Relaxed surfaces of Ni2TiAl (Fm-3m)

Miller indices refer to the conventional cell with roughly a = 5.9 Å. A slab's termination, or an adsorbate's site, needn't be the most stable one. Unless it was free, the lattice is the bulk crystal's, which may come from another functional.

A (110) slab (5 Al, 10 Ni and 5 Ti atoms), relaxed in RPBE:
20
Lattice="4.2053 0 0 0 5.9472 0 0 0 23.1107" pbc="T T F"
Ti 0 0 7.319
Al 0 2.974 7.345
Ni 2.103 1.521 7.484
Ni 2.103 4.426 7.484
Ni 0 1.418 9.413
Ti 2.103 2.974 9.449
Ni 0 4.529 9.413
Al 2.103 0 9.452
Ti 0 0 11.555
Ni 2.103 1.498 11.555
Al 0 2.974 11.555
Ni 2.103 4.449 11.555
Al 2.103 0 13.658
Ni 0 1.418 13.697
Ti 2.103 2.974 13.662
Ni 0 4.529 13.697
Ni 2.103 1.521 15.626
Ni 2.103 4.426 15.626
Ti 0 0 15.792
Al 0 2.974 15.766

A (110) slab with H added as an adsorbate (10 Al, 1 H, 20 Ni and 10 Ti atoms), relaxed in RPBE with the first 24 atoms held:
41
Lattice="4.2053 5.9472 0 -4.2053 5.9472 0 0 0 23.1107" pbc="T T F"
Ti 0 0 6.069
Al 0 2.974 6.095
Ti 0 5.947 6.069
Al 0 8.921 6.095
Ni -2.103 4.426 6.234
Ni 2.103 4.426 6.234
Ni -2.103 7.468 6.234
Ni 2.103 7.468 6.234
Ni 0 1.418 8.163
Ti -2.103 2.974 8.199
Ti 2.103 2.974 8.199
Ni 0 4.529 8.163
Al -2.103 5.947 8.202
Al 2.103 5.947 8.202
Ni 0 7.365 8.163
Ni 0 10.477 8.163
Ti 0 0 10.305
Al 0 2.974 10.305
Ni -2.103 4.449 10.305
Ni 2.103 4.449 10.305
Ti 0 5.947 10.305
Ni -2.103 7.446 10.305
Ni 2.103 7.446 10.305
Al 0 8.921 10.305
Ti 2.103 2.985 12.419
Al -2.103 5.947 12.366
Al 2.103 5.947 12.417
Ti 2.103 8.91 12.419
Ni 0.016 1.415 12.462
Ni -0.016 4.532 12.462
Ni -0.016 7.362 12.462
Ni 0.016 10.48 12.462
Ni 2.103 4.433 14.389
Ni -2.103 4.456 14.381
Ni -2.103 7.438 14.381
Ni 2.103 7.461 14.389
Al 0 2.974 14.505
Al 0 8.921 14.505
Ti 0.007 5.947 14.555
Ti 4.198 5.947 14.555
H -2.103 5.947 15.352
